Relaxed surfaces of Hf12TiN7 (R-3)

Miller indices refer to the conventional cell with roughly a = 11.5 Å, c = 7.9 Å. A slab's termination, or an adsorbate's site, needn't be the most stable one. Unless it was free, the lattice is the bulk crystal's, which may come from another functional.

A (21-31) slab (48 Hf, 28 N and 4 Ti atoms), relaxed in r2SCAN with the first 31 atoms held:
80
Lattice="7.105 0 0 0.7648 12.3346 0 0 0 28.2677" pbc="T T F"
Hf 4.319 11.742 11.73
N 2.88 4.441 11.762
Hf 2.211 9.325 11.94
Hf 7.145 7.012 12.15
Hf 4.975 4.666 12.425
N 6.433 12.054 12.35
N 4.317 9.68 12.569
Hf 2.894 2.358 12.714
N 2.201 7.305 12.789
Hf 0.725 0.013 12.989
Hf 6.423 10.034 13.199
N 4.99 2.584 13.377
Hf 4.316 7.617 13.408
N 2.906 0.28 13.634
Hf 2.176 5.311 13.74
Hf 7.063 2.909 14.008
Ti 4.992 0.572 14.259
Hf 3.685 10.569 14.51
Hf 1.467 8.167 14.779
N 7.078 0.863 14.885
Hf 6.432 5.86 15.11
N 5.758 10.894 15.141
Hf 4.325 3.444 15.319
Hf 2.154 1.13 15.529
N 1.442 6.173 15.73
Hf 0.749 11.119 15.805
N 6.431 3.798 15.949
Hf 5.773 8.812 16.094
N 4.315 1.423 16.168
Hf 3.603 6.466 16.369
Hf 1.432 4.153 16.579
Ti 0.905 12.246 7.849
Hf 5.893 10.035 7.867
N 2.13 0.172 8.21
Hf 3.64 7.611 8.212
N 0.846 10.283 8.325
Hf 1.449 5.372 8.45
Hf 4.239 0.519 8.614
Hf 6.553 2.844 8.615
N 3.536 5.602 8.978
Hf 2.907 10.514 8.961
N 1.493 3.323 9.121
Hf 0.842 8.285 9.258
N 6.42 0.88 9.424
Hf 5.69 5.888 9.656
Hf 3.524 3.619 9.811
Hf 1.515 1.224 10.005
N 2.9 8.423 10.033
N 0.8 6.182 10.235
Hf 7.187 11.197 10.37
Hf 5.008 8.806 10.613
Ti 2.866 6.451 10.97
Hf 0.749 4.091 11.171
Hf 5.707 1.714 11.364
N 4.973 6.741 11.523
N 0.761 9.045 16.743
Hf 6.461 1.706 16.979
N 5.784 6.749 16.993
Hf 5.075 11.774 17.084
Hf 2.884 9.352 17.322
Ti 0.774 7.03 17.55
Hf 5.788 4.696 17.892
Hf 3.548 2.229 18.194
N 2.831 7.323 18.263
N 0.789 5.092 18.514
Hf 2.209 12.188 18.458
Hf 7.237 9.856 18.687
Hf 5.057 7.574 18.877
N 3.437 0.187 19.086
N 0.157 1.218 19.195
Hf 2.874 5.317 19.243
N 2.145 10.202 19.405
N 7.242 7.888 19.53
Hf 0.846 3.071 19.573
Hf 4.288 10.488 19.738
Hf 5.454 0.545 19.755
N 2.896 3.359 20.065
Hf 2.223 8.154 20.074
Hf 7.099 5.932 20.325
Hf 4.845 3.454 20.606

A (02-21) slab (36 Hf, 21 N and 3 Ti atoms), relaxed in r2SCAN with the first 20 atoms held:
60
Lattice="8.422 0 0 -0.6452 8.3973 0 0 0 27.2066" pbc="T T F"
Hf 7.817 2.341 11.688
Hf 2.494 1.314 11.999
N 3.667 4.975 12.117
Hf 5.507 0.383 12.264
N 6.615 4.012 12.441
Hf -0.54 7.763 12.673
Hf 2.447 6.714 12.97
N 4.284 2.066 13.055
Hf 5.481 5.719 13.266
N 7.284 1.054 13.425
Hf 0.02 4.785 13.583
N 1.863 0.041 13.795
Hf 3.055 3.791 13.879
Hf 6.041 2.741 14.176
N 7.309 6.493 14.408
Hf 0.64 1.724 14.585
N 1.834 5.53 14.732
Hf 3.652 0.793 14.85
Hf 6.106 8.163 15.161
Ti 0.645 7.202 15.519
Hf 2.869 6.815 7.587
Hf 6.009 5.748 7.958
Hf 0.587 4.956 8.164
N 2.635 0.113 8.319
N 7.905 1.313 8.266
Hf 3.622 3.893 8.445
Hf 6.601 2.794 8.689
Hf 1.358 1.72 8.846
N 7.778 6.529 8.882
N 2.431 5.547 9.249
Hf 4.257 0.916 9.421
N 5.405 4.552 9.611
Hf 6.65 8.266 9.623
Hf 1.135 7.249 10
N 3.116 2.593 10.189
Hf 4.188 6.258 10.398
N 6.084 1.676 10.52
Hf 7.222 5.271 10.711
Hf 1.894 4.246 10.935
Ti 4.851 3.346 11.327
Hf 3.591 6.245 15.883
Hf 6.702 5.254 16.181
N 0.091 0.457 16.357
Hf 1.31 4.264 16.478
N 2.384 7.909 16.628
Hf 4.332 3.28 16.781
Hf 7.354 2.283 17.103
N 0.086 6.031 17.253
Hf 1.986 1.25 17.445
N 3.082 4.989 17.588
Hf 4.841 0.287 17.791
N 6.148 3.97 17.948
Hf 7.27 7.865 18.188
Hf 1.874 6.648 18.401
N 3.71 1.955 18.639
N 6.61 1.067 18.745
Hf 4.884 5.588 18.748
Hf 7.89 4.876 18.913
Hf 2.599 3.709 19.235
Ti 5.505 2.63 19.288

A (40-41) slab (60 Hf, 35 N and 5 Ti atoms), relaxed in r2SCAN with the first 36 atoms held:
100
Lattice="11.4452 0 0 5.7226 10.9535 0 0 0 26.6077" pbc="T T F"
N 1.715 0.378 11.241
Hf 3.525 1.776 11.353
N 5.304 3.187 11.463
Hf 7.029 4.588 11.575
Hf 10.579 7.359 11.687
N 10.149 0.597 11.933
Hf 14.104 10.226 11.866
Hf 11.839 1.99 12.02
Hf 4.023 4.793 12.225
N 5.723 6.228 12.324
Hf 7.423 7.662 12.423
Hf 11.052 10.465 12.628
N 7.019 0.905 12.716
Hf 8.786 2.229 12.783
Hf 12.311 5.096 12.961
Hf 4.416 7.867 13.073
N 6.142 9.268 13.186
Hf 7.921 10.679 13.296
N 4.008 1.124 13.408
Ti 5.723 2.494 13.505
N 7.438 3.864 13.603
Hf 9.247 5.262 13.715
N 11.026 6.672 13.825
Hf 12.752 8.073 13.938
Hf 16.302 10.845 14.05
Hf 2.659 2.759 14.228
N 4.427 4.083 14.295
Hf 6.116 5.476 14.383
Hf 9.745 8.279 14.588
N 11.445 9.713 14.687
Hf 7.423 0.194 14.786
Hf 11.052 2.997 14.991
N 12.741 4.391 15.078
Hf 3.064 5.714 15.145
Hf 6.588 8.582 15.324
Hf 4.416 0.4 15.436
N 11.297 10.412 7.59
Hf 9.549 9.231 7.678
Hf 7.238 0.746 7.763
Hf 11.003 3.715 7.965
N 12.571 5.053 8.004
Hf 14.265 6.237 8.082
N 6.137 2.404 8.351
Hf 6.509 8.945 8.391
Hf 4.399 1.01 8.527
Hf 7.942 3.66 8.727
N 9.705 5.123 8.654
N 13.171 7.821 8.824
Ti 11.471 6.47 9.022
Hf 14.964 9.193 9.078
N 16.797 10.594 9.103
Hf 1.324 0.974 9.235
Hf 4.904 3.86 9.396
Hf 8.501 6.776 9.418
N 10.182 8.126 9.427
Hf 11.927 9.458 9.53
Hf 9.759 1.268 9.795
N 11.531 2.68 9.791
Hf 13.235 4.174 10
Hf 5.269 6.888 10.22
N 6.987 8.315 10.356
Hf 8.831 9.702 10.466
Hf 6.573 1.598 10.596
Hf 10.155 4.331 10.782
N 11.889 5.756 10.869
Hf 13.648 7.162 10.988
N 15.457 8.569 11.058
Ti 5.716 9.949 11.222
N 6.101 1.835 15.507
Hf 7.867 3.23 15.715
N 9.708 4.61 15.796
Ti 11.425 5.999 15.785
N 13.169 7.368 15.942
Hf 14.986 8.772 16.019
N 16.752 10.183 16.132
Hf 1.314 0.648 16.236
Hf 4.839 3.435 16.469
Hf 8.324 6.247 16.744
N 10.183 7.605 16.677
Hf 11.927 9.055 16.802
Hf 9.654 0.782 16.978
Hf 13.091 3.701 17.15
N 11.381 2.265 17.192
Hf 5.364 6.573 17.385
N 7.048 7.885 17.503
Hf 8.688 9.235 17.514
Hf 6.588 1.12 17.567
Hf 10.089 3.969 17.773
N 11.863 5.316 17.914
Hf 13.695 6.746 17.883
Ti 5.744 9.461 17.973
N 15.505 8.049 18.224
Hf 3.541 1.357 18.376
N 7.473 10.817 18.37
N 5.306 2.524 18.554
Hf 6.82 3.929 18.613
Hf 10.719 6.924 18.568
Hf 14.383 9.651 18.925
Hf 11.846 1.271 19.028
N 16.022 10.875 18.992

A (13-41) slab (48 Hf, 28 N and 4 Ti atoms), relaxed in r2SCAN with the first 33 atoms held:
80
Lattice="8.422 0 0 2.9206 13.5577 0 0 0 25.4542" pbc="T T F"
Ti 4.211 2.415 11.43
Hf 1.25 3.44 11.387
Hf 6.573 4.513 11.409
Hf 3.561 5.48 11.444
Hf 8.962 6.574 11.369
Hf 5.975 7.664 11.411
Hf 2.941 8.701 11.436
Hf 8.402 9.687 11.424
Hf 5.367 10.725 11.449
Hf 7.782 12.908 11.416
Hf 1.849 0.318 11.452
Hf 7.172 1.391 11.473
Hf 10.803 11.815 11.491
N 3.639 0.707 12.688
N 5.969 2.747 12.705
N 3.022 3.763 12.695
N 10.229 10.071 12.749
N 9.56 13.188 12.727
N 4.755 9.055 12.76
N 4.138 12.11 12.766
Hf 5.396 1.003 13.963
Hf 2.409 2.093 14.005
Hf 7.797 3.13 14.03
Hf 4.836 4.116 14.018
Hf 1.802 5.154 14.043
Hf 4.216 7.337 14.01
Hf 9.626 8.304 14.046
Ti 3.566 10.402 14.024
Hf 9.027 11.427 13.981
Hf 5.928 12.5 14.002
Hf 2.915 13.467 14.038
Hf 7.237 6.244 14.085
Hf 6.527 9.377 14.067
N 8.971 6.691 7.828
N 1.802 0.441 7.888
N 5.428 10.684 7.864
N 10.642 11.793 8.074
Hf 4.171 12.154 8.503
Hf 8.437 4.965 8.748
Hf 3.628 0.779 8.786
Hf 0.636 1.791 8.826
Hf 5.928 2.725 8.81
Hf 2.316 6.944 8.799
Hf 4.893 8.947 8.755
Hf 10.167 9.974 8.785
Hf 7.185 10.961 8.829
Hf 9.493 13.281 8.831
Hf 3.056 3.825 8.914
Hf 5.442 5.832 8.885
Ti 7.874 7.886 9.004
N 2.447 2.079 10.14
N 1.772 5.221 10.082
N 7.221 6.23 10.082
N 9.583 8.263 10.119
N 6.581 9.357 10.087
N 5.385 1.112 10.191
N 4.792 4.113 10.166
N 1.168 3.482 15.308
N 6.63 4.562 15.329
N 2.986 8.7 15.291
N 5.326 10.739 15.315
N 10.81 11.697 15.267
N 8.976 6.58 15.361
N 6.012 7.597 15.38
Hf 0.593 1.827 16.491
Ti 8.353 4.912 16.465
Hf 2.35 6.961 16.549
Hf 4.726 8.987 16.543
Hf 2.882 3.856 16.586
Hf 10.252 10.081 16.635
Hf 7.114 11.059 16.622
Hf 9.613 13.104 16.604
Hf 6.048 2.844 16.665
Hf 5.483 5.871 16.662
Hf 7.782 7.851 16.71
Hf 4.129 12.038 16.679
Hf 3.55 0.704 16.769
N 5.47 1.028 17.273
N 5.963 12.466 17.518
N 7.25 6.118 17.626

A (0001) slab (48 Hf, 28 N and 4 Ti atoms), relaxed in r2SCAN with the first 33 atoms held:
80
Lattice="11.4452 0 0 5.7226 9.9118 0 0 0 25.5007" pbc="T T F"
Hf 6.588 0.266 11.41
Ti 5.723 3.304 11.445
Hf 2.659 4.073 11.41
Hf 11.052 4.872 11.413
Hf 7.921 5.573 11.41
Hf 13.145 7.135 11.413
Hf 10.139 7.817 11.413
Hf 3.525 1.035 11.48
Hf 11.839 1.736 11.477
Hf 8.786 2.535 11.48
Hf 4.857 6.342 11.48
Hf 7.029 8.703 11.477
Hf 15.468 9.385 11.477
N 7.019 2.072 12.722
N 4.008 2.798 12.722
N 6.142 5.042 12.722
N 1.715 0.506 12.779
N 10.149 1.232 12.779
N 11.445 6.608 12.75
N 5.304 8.173 12.779
Hf 8.381 0.769 14.021
Hf 5.329 1.568 14.024
Hf 2.198 2.269 14.021
Hf 7.423 3.831 14.024
Hf 4.416 4.513 14.024
Hf 6.588 6.874 14.021
Ti 0 0 14.056
Hf 10.579 3.038 14.09
Hf 12.752 5.399 14.088
Hf 9.745 6.081 14.088
Hf 14.97 7.643 14.09
Hf 11.839 8.344 14.088
Hf 8.786 9.143 14.09
N 11.909 1.91 7.916
N 7.145 8.555 7.916
N 15.282 9.358 7.916
Hf 1.718 0.497 8.693
Hf 10.156 1.239 8.693
Hf 5.294 8.176 8.693
Hf 12.374 3.687 8.758
Hf 8.451 7.264 8.758
Hf 13.51 8.873 8.758
Hf 6.983 2.109 8.892
Hf 4.058 2.81 8.892
Hf 9.186 4.349 8.906
Hf 6.127 4.993 8.892
Hf 14.531 5.78 8.906
Hf 10.619 9.694 8.906
Ti 11.445 6.608 9.073
N 0 0 10.092
N 5.265 1.544 10.188
N 7.476 3.788 10.188
N 4.427 4.58 10.188
N 12.762 5.397 10.159
N 9.738 6.072 10.159
N 11.835 8.354 10.159
N 11.041 4.854 15.343
N 13.166 7.134 15.343
N 10.129 7.835 15.343
N 11.89 1.719 15.366
N 5.723 3.304 15.412
N 6.99 8.667 15.366
N 15.457 9.437 15.366
Ti 11.445 6.608 16.435
Hf 1.684 0.489 16.646
Hf 10.179 1.214 16.646
Hf 12.263 3.585 16.571
Hf 8.418 7.411 16.571
Hf 5.304 8.208 16.646
Hf 13.654 8.828 16.571
Hf 7.017 2.083 16.816
Hf 4.018 2.793 16.816
Hf 9.362 4.37 16.761
Hf 6.132 5.035 16.816
Hf 14.425 5.923 16.761
Hf 10.549 9.531 16.761
N 5.279 1.395 17.602
N 7.598 3.874 17.602
N 4.291 4.643 17.602
N 0 0 17.686

A (5-2-31) slab (60 Hf, 35 N and 5 Ti atoms), relaxed in r2SCAN with the first 42 atoms held:
100
Lattice="7.105 0 0 3.462 19.0893 0 0 0 27.5244" pbc="T T F"
Hf 5.665 7.768 11.551
Hf 7.787 14.552 11.614
N 3.55 8.427 11.767
Hf 6.402 2.212 11.868
Hf 8.494 9.087 12.011
Hf 3.42 15.858 12.161
Hf 2.097 3.598 12.339
N 6.313 9.732 12.277
N 8.452 16.534 12.376
Ti 4.227 10.381 12.512
N 7.107 4.227 12.648
N 2.141 11.03 12.748
Hf 6.356 17.163 12.685
Hf 5.033 4.904 12.864
Hf 7.065 11.674 13.013
Hf 9.156 18.549 13.157
N 4.904 12.334 13.257
Hf 7.772 6.21 13.41
Hf 2.789 12.993 13.473
N 5.666 6.906 13.604
Hf 1.438 0.818 13.735
Hf 3.56 7.602 13.798
N 6.428 1.478 13.951
Hf 5.638 14.352 14.051
Hf 4.267 2.137 14.195
Hf 6.298 8.908 14.344
N 2.086 2.782 14.461
Hf 8.437 15.738 14.523
N 4.225 9.584 14.56
Ti 7.105 3.431 14.696
N 6.342 16.367 14.832
N 5.019 4.08 14.931
Hf 2.13 10.213 14.869
Hf 4.268 17.043 15.047
Hf 2.838 4.725 15.197
Hf 4.929 11.599 15.341
N 7.782 5.384 15.441
Hf 7.007 18.349 15.594
Hf 5.667 6.044 15.657
N 4.901 19.046 15.788
Hf 7.778 12.958 15.919
Hf 6.438 0.653 15.982
Hf 7.772 16.349 7.727
Hf 3.482 17.447 8.101
N 8.441 18.24 8.299
Hf 6.316 18.872 8.655
Hf 5.64 1.044 9.111
N 3.599 1.794 9.128
Hf 2.742 14.826 9.342
Hf 1.498 2.426 9.561
N 7.797 15.487 9.594
Hf 5.628 16.111 9.825
Hf 3.565 9.189 9.85
Hf 4.154 3.698 10.068
N 2.101 4.461 10.08
N 3.396 16.702 10.119
Hf 6.317 10.445 10.257
N 4.237 11.173 10.436
Ti 8.47 17.431 10.457
Hf 7.117 4.923 10.573
N 6.383 18.006 10.63
Hf 2.155 11.796 10.751
Hf 4.196 18.671 10.862
N 5.662 0.239 11.1
Hf 2.769 6.315 11.055
Hf 4.87 13.128 11.231
N 2.771 13.835 11.321
Hf 3.523 0.922 11.351
Hf 1.421 7.416 16.18
N 5.653 13.583 16.159
Hf 3.505 14.258 16.371
Hf 2.025 2.023 16.483
N 8.414 14.921 16.608
Hf 4.209 8.786 16.677
N 7.071 2.649 16.781
Ti 6.326 15.504 16.759
N 2.09 9.424 16.944
Hf 5.001 3.393 16.977
N 4.295 16.231 17.094
Hf 7.092 10.091 17.185
Hf 9.17 16.833 17.377
Hf 7.786 4.723 17.457
N 7.002 17.471 17.605
Hf 2.797 11.377 17.772
Hf 4.93 18.127 17.844
Hf 3.475 6.077 18.042
N 7.769 12.092 18.128
Hf 5.694 12.848 18.209
N 1.377 6.579 18.422
Hf 6.402 7.368 18.478
Hf 8.474 14.141 18.612
Ti 2.085 8.566 18.79
N 4.205 7.897 18.877
N 6.35 14.784 18.918
Hf 4.199 15.556 19.132
N 7.09 9.211 19.328
Hf 4.749 9.803 19.522
Hf 7.028 16.648 19.484
N 2.716 10.327 19.764
Hf 7.88 10.968 19.962

A (5-2-31) slab (60 Hf, 35 N and 5 Ti atoms), relaxed in r2SCAN with the first 41 atoms held:
100
Lattice="7.105 0 0 3.462 19.0893 0 0 0 27.0525" pbc="T T F"
N 1.437 3.237 11.296
Hf 7.751 16.111 11.396
Hf 6.38 3.897 11.539
Hf 8.412 10.667 11.689
N 4.199 4.541 11.805
N 6.338 11.344 11.904
Hf 3.446 17.497 11.868
Ti 2.113 5.19 12.04
Hf 4.243 11.973 12.213
N 8.455 18.126 12.176
N 7.132 5.839 12.276
Hf 6.382 18.803 12.392
Hf 4.951 6.484 12.541
Hf 7.043 13.359 12.685
N 2.79 7.144 12.785
Hf 5.658 1.019 12.938
Hf 7.781 7.803 13.001
N 3.552 1.716 13.132
Hf 1.447 2.412 13.326
Hf 2.786 14.717 13.263
N 7.777 15.377 13.479
Hf 3.524 9.162 13.579
Hf 5.615 16.036 13.723
Hf 4.185 3.718 13.872
N 3.435 16.681 13.989
N 2.112 4.394 14.088
Hf 6.324 10.548 14.051
Ti 8.454 17.33 14.224
Hf 7.121 5.023 14.397
N 4.229 11.177 14.36
N 6.368 17.979 14.459
Hf 2.155 11.853 14.576
Hf 4.187 18.624 14.725
Hf 2.816 6.409 14.869
N 5.668 0.194 14.969
Hf 4.894 13.159 15.122
Hf 3.554 0.854 15.185
N 2.788 13.855 15.316
Hf 5.665 7.768 15.447
Hf 7.787 14.552 15.51
N 3.55 8.427 15.663
Hf 8.322 12.377 7.691
N 6.401 13.149 7.888
Hf 4.367 13.652 8.13
N 4.949 15.667 8.646
Hf 7.047 15.03 8.691
Hf 7.588 9.643 8.862
Hf 9.984 16.317 9.088
N 5.676 10.298 9.171
Hf 3.631 10.862 9.216
Hf 1.434 4.003 9.376
N 8.4 11.488 9.615
Hf 5.512 17.6 9.609
N 3.451 18.358 9.606
Hf 4.194 5.245 9.798
N 2.124 5.981 9.974
Ti 6.326 12.219 9.955
N 4.272 12.785 10.097
Hf 8.466 18.804 10.092
Hf 7.142 6.618 10.279
Hf 9.21 13.485 10.344
Hf 0.647 1.124 10.579
N 7.025 14.121 10.639
Hf 2.748 7.944 10.756
N 7.761 8.667 10.832
Hf 4.892 14.828 10.869
Hf 3.519 2.51 11.028
Hf 5.642 9.362 11.137
Hf 6.419 2.225 15.705
Hf 8.499 9.054 15.924
N 6.324 9.741 16.137
Hf 3.444 15.884 16.084
Hf 2.099 3.594 16.203
Ti 4.235 10.397 16.315
N 8.463 16.564 16.29
N 7.086 4.232 16.472
Hf 6.397 17.268 16.539
Hf 4.983 4.909 16.705
N 2.163 11.081 16.653
Hf 7.081 11.675 16.915
Hf 9.167 18.62 16.977
N 4.919 12.318 17.103
Hf 7.785 6.196 17.294
Hf 2.868 13.042 17.433
Hf 1.376 0.883 17.592
N 5.669 6.911 17.668
Hf 3.578 7.635 17.689
Hf 5.675 14.329 17.84
N 6.386 1.388 17.949
Hf 4.302 2.17 18.001
Hf 6.303 8.977 18.143
Ti 7.084 3.378 18.315
N 2.1 2.708 18.403
N 4.232 9.593 18.451
Hf 2.189 10.324 18.63
N 4.984 4.016 18.85
Hf 2.645 4.612 19.043
Hf 4.943 11.601 19.049
N 7.713 5.144 19.283
Hf 5.769 5.773 19.488

A (3-2-12) slab (48 Hf, 28 N and 4 Ti atoms), relaxed in r2SCAN:
80
Lattice="8.422 0 0 3.5658 12.9907 0 0 0 25.6691" pbc="T T F"
Hf 3.824 2.364 7.816
Hf 7.258 6.987 7.763
N 2.779 4.084 7.976
Hf 4.188 10.719 7.965
N 11.54 12.494 8.076
Hf 9.882 5.652 8.21
Hf 6.69 1.163 8.471
N 5.544 3.207 8.548
Hf 7.089 9.712 8.713
N 5.976 11.578 8.657
Ti 4.25 5.03 9.024
N 3.005 6.868 8.967
Hf 1.204 0.385 9.089
Hf 10.039 8.682 9.159
Hf 7.208 4.27 9.387
N 8.869 10.631 9.429
N 6.044 6.098 9.481
Hf 7.718 12.522 9.603
Hf 4.775 7.925 9.677
Hf 1.975 3.292 10.039
Hf 10.717 11.63 10.068
Hf 7.729 7.23 10.552
Hf 4.944 2.543 10.673
N 6.559 9.094 10.703
N 3.708 4.421 10.864
Hf 5.36 10.915 10.857
Hf 2.406 6.285 11.092
N 9.572 8.226 11.247
Hf 7.924 1.74 11.299
N 6.733 3.619 11.466
Ti 8.35 10.131 11.547
Hf 5.466 5.448 11.658
N 7.238 11.935 11.66
Hf 2.476 0.828 11.958
Hf 2.863 9.281 12.12
N 1.28 2.721 12.165
N 10.126 11.128 12.267
Hf 8.502 4.561 12.357
Hf 5.51 0.031 12.539
Hf 5.951 8.457 12.744
Hf 3.117 3.761 12.925
Hf 3.557 12.187 13.13
Hf 8.987 7.657 13.312
N 7.363 1.09 13.402
Hf 6.204 2.937 13.549
N 7.787 9.497 13.504
Hf 6.591 11.391 13.711
N 1.83 0.284 14.009
Hf 3.601 6.77 14.011
Ti 0.718 2.087 14.122
N 10.756 8.6 14.203
N 7.917 3.992 14.422
Hf 9.565 10.478 14.37
Hf 6.661 5.933 14.577
Hf 3.707 1.303 14.812
N 5.359 7.797 14.805
N 2.508 3.124 14.966
Hf 4.124 9.676 14.996
Hf 9.76 4.989 15.118
Hf 6.772 0.588 15.601
Hf 7.093 8.926 15.63
Hf 4.292 4.293 15.992
Hf 4.915 12.687 16.066
N 8.62 1.587 16.24
N 3.023 6.12 16.188
Hf 10.281 7.948 16.282
Hf 7.451 3.537 16.51
Ti 4.817 7.188 16.645
Hf 7.863 11.833 16.58
N 6.062 5.35 16.702
N 3.091 0.64 17.012
Hf 1.978 2.506 16.956
N 3.523 9.012 17.121
Hf 10.799 11.056 17.198
Hf 7.608 6.566 17.459
N 9.515 12.715 17.593
Hf 4.879 1.5 17.704
N 6.288 8.135 17.693
Hf 1.809 5.232 17.906
Hf 5.243 9.854 17.853

A (31-42) slab (60 Hf, 35 N and 5 Ti atoms), relaxed in r2SCAN with the first 36 atoms held:
100
Lattice="7.105 0 0 -1.3486 18.527 0 0 0 26.0932" pbc="T T F"
Hf 0.723 13.8 11.123
N 1.442 4.568 11.161
Hf 2.94 16.211 11.297
Hf 6.429 0.012 11.392
N 5.758 9.317 11.444
Hf 1.432 2.427 11.627
N 0.737 11.629 11.612
Hf 3.603 4.74 11.843
Hf 5.773 7.096 12
Hf 0.749 9.418 12.137
Hf 2.918 11.774 12.294
N 5.784 4.885 12.525
Hf 5.09 14.087 12.51
N 0.763 7.197 12.693
Hf 0.092 16.502 12.745
Hf 3.581 0.303 12.84
Hf 5.798 2.714 13.014
N 5.08 11.946 12.976
Ti 0.765 5.057 13.194
N 0.091 14.321 13.194
Hf 2.837 7.401 13.373
N 2.206 16.696 13.411
Hf 5.054 9.812 13.547
Hf 0.089 12.14 13.642
N 0.767 2.918 13.694
N 2.851 5.23 13.862
Hf 2.196 14.554 13.877
Hf 4.368 16.867 14.093
Hf 0.781 0.697 14.25
Hf 2.862 3.019 14.387
Hf 5.032 5.375 14.544
Hf 0.098 7.688 14.76
N -0.556 17.012 14.775
N 2.876 0.798 14.943
Hf 2.205 10.102 14.995
Hf 4.346 12.431 15.09
Hf 3.14 1.203 7.562
Hf 5.073 3.624 7.829
N 1.833 17.72 7.948
Hf 0.131 6.1 8.015
N 5.13 1.415 8.139
Hf 2.208 8.391 8.225
N 2.218 6.253 8.43
Hf 4.285 10.841 8.351
Hf -0.624 13.103 8.513
Hf 1.683 15.741 8.464
N 4.317 8.671 8.607
Hf 0.013 1.614 8.888
N -0.732 10.979 8.911
Ti 3.696 17.91 8.912
Hf 2.237 4.088 9.037
Hf 4.284 6.458 9.078
N 3.666 15.744 9.118
N 5.771 18.028 9.317
Hf 6.346 8.849 9.35
Hf 1.442 11.179 9.618
Hf 3.692 13.583 9.642
Hf 5.711 15.886 9.772
Hf 0.813 18.153 9.955
Hf 4.305 2.009 10.261
N 3.658 11.334 10.257
Hf 6.451 4.362 10.428
N 5.754 13.617 10.438
Hf 1.513 6.685 10.634
Hf 3.624 9.097 10.803
N 2.969 18.367 10.771
N 6.469 2.159 10.954
Ti 5.722 11.443 11.02
N 0.093 5.558 15.19
Hf -0.586 14.807 15.274
Ti 1.545 17.197 15.372
N 2.222 7.892 15.549
Hf 4.995 1.011 15.58
Hf 0.014 3.393 15.747
N 4.382 10.257 15.667
Hf 2.187 5.689 15.936
N 1.504 15.016 15.945
N 3.621 17.326 16.13
Hf 4.326 8.135 16.209
Hf -0.588 10.506 16.477
Hf 1.592 12.751 16.606
Hf 3.561 15.109 16.709
Hf -1.261 17.456 16.774
Hf 2.254 1.288 17.036
N 1.541 10.577 17.117
Hf 4.326 3.596 17.169
Hf 6.445 5.928 17.225
N 3.612 12.972 17.269
Hf 1.656 8.516 17.535
Ti 3.707 10.738 17.481
N 0.901 17.679 17.492
N 4.296 1.441 17.772
Hf 0.813 15.561 17.872
N 6.32 3.882 17.963
N 3.576 8.779 18
Hf 5.559 13.085 17.982
Hf 2.987 17.821 18.037
Hf 6.399 1.741 18.187
N 5.558 11.14 18.186
Hf 1.314 4.013 18.368

A (10-11) slab (48 Hf, 28 N and 4 Ti atoms), relaxed in r2SCAN:
80
Lattice="7.105 0 0 -2.8782 13.5668 0 0 0 27.2908" pbc="T T F"
N -1.238 11.315 7.654
Hf 0.693 10.782 7.899
Hf 5.691 4.066 7.953
Hf 5.034 9.574 8.292
N 4.996 2.111 8.441
Hf 2.927 2.848 8.363
N -0.015 8.878 8.482
Hf -0.002 1.514 8.846
Hf 2.114 8.192 8.834
Hf 4.339 0.187 9.296
Hf -0.686 6.93 9.282
Hf -1.418 12.276 9.528
Hf 3.59 5.531 9.576
N 5.721 4.849 9.847
N 0.692 11.614 9.791
Hf 0.778 4.204 10.089
Hf 2.832 10.944 10.14
N -2.096 10.318 10.28
N 2.917 3.533 10.352
Ti 4.981 2.943 10.638
Ti -0.029 9.683 10.662
N -0.022 2.239 10.845
N 2.073 8.993 10.84
Hf 2.159 1.525 11
Hf 4.266 8.327 11.056
N 4.329 0.9 11.274
N -0.671 7.682 11.287
Hf 6.438 0.206 11.498
Hf 1.432 7.001 11.52
Hf 5.684 5.622 11.926
Hf 0.69 12.389 11.921
Hf 2.919 4.258 12.455
Hf -2.088 11.054 12.454
N 5.006 3.592 12.7
N 0.004 10.377 12.702
Hf -0.037 2.917 12.901
Hf 2.074 9.689 12.931
Hf 4.315 1.555 13.334
Hf -0.679 8.353 13.353
N 6.443 0.927 13.63
N 1.427 7.689 13.661
Hf 1.444 0.263 13.938
Hf 3.554 7.061 13.957
Hf 0.802 5.699 14.39
Hf 2.918 12.494 14.36
N 2.864 5.025 14.591
N -2.117 11.805 14.588
Hf 4.951 4.358 14.836
Hf -0.025 11.129 14.836
Hf 2.186 2.994 15.364
Hf 4.302 9.794 15.37
Hf 6.437 1.615 15.77
Hf 1.432 8.41 15.793
N 1.435 0.934 16.004
N 3.541 7.716 16.016
Hf 3.603 0.289 16.234
Hf -1.394 7.091 16.291
N 0.787 6.378 16.446
N 2.919 13.19 16.451
Ti -2.084 12.5 16.629
Ti 2.889 5.673 16.653
N 4.953 5.084 16.939
N -0.017 11.864 17.011
Hf -0.013 4.412 17.202
Hf 2.16 11.239 17.151
N 2.149 3.767 17.443
N 4.299 10.569 17.5
Hf 4.28 3.085 17.715
Hf -0.696 9.907 17.763
Hf 1.451 1.686 18.009
Hf 3.531 8.429 17.995
Hf 0.767 7.102 18.445
Hf 5.756 0.424 18.456
N -2.098 13.305 18.808
Hf 4.942 5.768 18.928
N 2.874 6.505 18.85
Hf -0.042 12.609 18.999
Hf 2.179 4.55 19.338
Hf 4.298 11.401 19.392
N -0.875 10.868 19.637
